Relaxed structures: P63/mmc Os(0001) on Fm-3m Cu(111)

7 cells of Os(0001) on 9 of Cu(111), with [41-50] along [10-1]; the film is strained by +4.9% and +4.9% in the plane and −2.2% along its normal. The learned potential PET-MAD placed the film on the substrate, for up to three pairs of terminations. DFT then relaxed up to 6 Å on each side of the interface, with the rest of the substrate held and the rest of the film rigid, and the same atoms of each slab alone.

The interface (Cu54Os42), relaxed in r2SCAN+rVV10:
96
Lattice="7.5718 0 0 -3.7859 6.5574 0 0 0 36" pbc="T T F"
Cu 1.262 0.724 6.571
Cu 3.786 0.724 6.571
Cu 6.31 0.724 6.571
Cu 0.001 2.909 6.571
Cu 2.524 2.909 6.571
Cu 5.048 2.909 6.571
Cu -1.261 5.095 6.571
Cu 1.262 5.095 6.571
Cu 3.786 5.095 6.571
Cu 0 1.452 8.599
Cu 2.524 1.452 8.599
Cu 5.048 1.452 8.599
Cu -1.262 3.638 8.599
Cu 1.262 3.638 8.599
Cu 3.786 3.638 8.599
Cu -2.524 5.824 8.599
Cu 0 5.824 8.599
Cu 2.524 5.824 8.599
Cu 0.005 0.002 10.631
Cu 2.529 0.002 10.631
Cu 5.053 0.002 10.631
Cu -1.257 2.188 10.631
Cu 1.267 2.188 10.631
Cu 3.791 2.188 10.631
Cu -2.519 4.374 10.631
Cu 0.005 4.374 10.631
Cu 2.529 4.374 10.631
Cu 1.287 0.729 12.68
Cu 3.797 0.731 12.685
Cu 6.316 0.732 12.668
Cu 0.004 2.916 12.683
Cu 2.531 2.918 12.706
Cu 5.049 2.935 12.679
Cu -1.257 5.107 12.684
Cu 1.257 5.092 12.683
Cu 3.79 5.111 12.689
Cu 0.041 1.427 14.689
Cu 5.062 1.506 14.696
Cu -1.256 3.667 14.736
Cu 2.475 5.826 14.707
Cu 2.57 1.456 14.768
Cu 1.246 3.619 14.768
Cu 3.78 3.69 14.765
Cu -2.513 5.831 14.753
Cu -0.014 5.827 14.753
Cu 4.96 0.17 16.729
Cu -1.1 2.18 16.681
Cu 3.671 6.439 16.725
Cu 1.318 2.078 16.815
Cu 3.855 2.316 16.817
Cu 2.42 4.379 16.83
Cu -2.467 4.364 16.861
Cu 0.027 4.409 16.862
Cu -1.305 6.548 16.872
Os 0.509 0.461 19.035
Os 3.143 1.344 19.041
Os 5.781 2.303 19.034
Os 1.003 3.23 19.042
Os 3.676 4.142 19.042
Os 1.549 5.943 19.034
Os -1.182 5.091 19.055
Os 2.071 0.093 21.091
Os 4.779 1.011 21.061
Os -0.112 1.973 21.059
Os 2.61 2.9 21.085
Os 5.311 3.839 21.086
Os 0.446 4.776 21.089
Os 3.167 5.728 21.065
Os 0.44 0.417 23.164
Os 3.155 1.34 23.165
Os 5.847 2.274 23.163
Os 0.977 3.213 23.164
Os 3.688 4.16 23.164
Os -1.181 5.09 23.171
Os 1.534 6.027 23.164
Os 2.069 0.09 25.289
Os 4.773 1.026 25.289
Os -0.094 1.963 25.289
Os 2.61 2.9 25.289
Os 5.314 3.837 25.289
Os 0.447 4.774 25.289
Os 3.151 5.71 25.289
Os 0.447 0.404 27.412
Os 3.151 1.341 27.412
Os 5.855 2.277 27.412
Os 0.988 3.214 27.412
Os 3.692 4.151 27.412
Os -1.176 5.088 27.412
Os 1.528 6.025 27.412
Os 2.071 0.093 29.431
Os 4.775 1.03 29.431
Os -0.093 1.967 29.431
Os 2.611 2.904 29.431
Os 5.316 3.84 29.431
Os 0.448 4.777 29.431
Os 3.152 5.714 29.431

The strained slab of P63/mmc Os(0001) alone (Os42), relaxed in r2SCAN+rVV10:
42
Lattice="7.5718 0 0 -3.7859 6.5574 0 0 0 24" pbc="T T F"
Os 0.447 0.408 6.832
Os 3.152 1.344 6.832
Os 5.856 2.282 6.832
Os 0.987 3.219 6.832
Os 3.692 4.155 6.832
Os -1.175 5.091 6.832
Os 1.528 6.029 6.832
Os 2.068 0.096 8.837
Os 4.773 1.033 8.837
Os -0.095 1.97 8.837
Os 2.609 2.906 8.837
Os 5.313 3.843 8.837
Os 0.446 4.78 8.837
Os 3.15 5.717 8.837
Os 0.444 0.411 10.934
Os 3.148 1.348 10.934
Os 5.852 2.285 10.935
Os 0.985 3.221 10.934
Os 3.689 4.158 10.934
Os -1.179 5.095 10.935
Os 1.525 6.032 10.935
Os 2.067 0.094 13.055
Os 4.772 1.031 13.055
Os -0.096 1.968 13.055
Os 2.608 2.905 13.055
Os 5.312 3.841 13.055
Os 0.445 4.778 13.055
Os 3.149 5.715 13.055
Os 0.445 0.409 15.178
Os 3.149 1.345 15.178
Os 5.854 2.282 15.178
Os 0.986 3.219 15.178
Os 3.69 4.156 15.178
Os -1.177 5.093 15.178
Os 1.527 6.029 15.178
Os 2.069 0.098 17.197
Os 4.773 1.035 17.197
Os -0.095 1.972 17.197
Os 2.61 2.908 17.197
Os 5.314 3.845 17.197
Os 0.446 4.782 17.197
Os 3.151 5.719 17.197
